Relaxed surfaces of Sc8C2N3 (C2/m)

Miller indices refer to the conventional cell with roughly a = 10.6 Å, b = 6.5 Å, c = 5.5 Å, beta = 90.3°. A slab's termination, or an adsorbate's site, needn't be the most stable one. Unless it was free, the lattice is the bulk crystal's, which may come from another functional.

A (100) slab (4 C, 6 N and 16 Sc atoms), relaxed in PBEsol:
26
Lattice="5.4837 0 0 0 6.4966 0 0 0 24.9724" pbc="T T F"
Sc 0.928 1.658 8.609
Sc 0.928 4.839 8.609
Sc 3.578 0 8.692
Sc 3.622 3.248 8.723
C 0.013 0 9.611
N 0.002 3.248 9.652
N 2.708 1.641 9.815
N 2.708 4.856 9.815
Sc 1.777 0 11.086
Sc 4.606 1.632 11.143
Sc 1.752 3.248 11.082
Sc 4.606 4.865 11.143
C 5.467 0 12.471
C 5.475 3.248 12.501
Sc 0.852 1.617 13.829
Sc 0.852 4.88 13.829
Sc 3.707 0 13.891
Sc 3.681 3.248 13.886
N 2.75 1.608 15.157
N 2.75 4.889 15.157
N 5.456 0 15.321
C 5.446 3.248 15.362
Sc 1.836 0 16.249
Sc 1.88 3.248 16.281
Sc 4.53 1.591 16.364
Sc 4.53 4.906 16.364

A (310) slab (8 C, 12 N and 32 Sc atoms), relaxed in PBEsol:
52
Lattice="5.4837 0 0 0.0255 11.0858 0 0 0 28.0808" pbc="T T F"
Sc 1.049 0.779 7.654
Sc 3.588 10.57 8.425
N 2.658 1.416 8.729
Sc 1.881 3.481 8.952
Sc 0.927 9.116 9.023
N 5.477 11.08 9.242
Sc 4.531 1.99 9.875
Sc 3.568 7.601 9.892
C 0.114 3.904 9.974
N 2.723 9.618 10.119
Sc 1.721 0.557 10.55
Sc 0.918 6.027 10.62
C 5.499 8.055 10.661
Sc 4.604 10.225 11.3
Sc 3.754 4.741 11.444
N 2.748 6.723 11.68
C 5.432 1.294 11.861
Sc 0.943 3.313 12.009
Sc 1.779 8.745 11.982
N 0.047 5.304 12.457
Sc 4.638 7.389 12.847
Sc 3.629 1.905 12.969
C 0.033 9.432 13.21
N 2.781 3.936 13.252
Sc 1.804 5.931 13.547
Sc 0.905 0.339 13.649
Sc 4.63 4.7 14.432
Sc 3.756 10.194 14.534
N 2.754 1.103 14.829
C 0.044 6.693 14.871
Sc 1.905 3.134 15.112
Sc 0.922 8.736 15.234
N 0.029 10.821 15.624
Sc 4.592 1.726 16.072
Sc 3.781 7.38 16.098
C 0.102 3.745 16.22
N 2.812 9.402 16.401
Sc 1.781 0.298 16.637
Sc 0.956 5.9 16.781
C 0.062 8.07 17.42
Sc 3.814 4.482 17.53
Sc 4.642 10.098 17.461
N 2.837 6.507 17.961
C 5.421 1.135 18.106
Sc 1.004 3.049 18.206
Sc 1.992 8.524 18.189
N 0.083 5.045 18.838
Sc 3.653 1.558 19.129
Sc 4.633 7.008 19.058
N 2.876 3.623 19.352
Sc 1.972 5.555 19.656
Sc 4.486 4.26 20.427
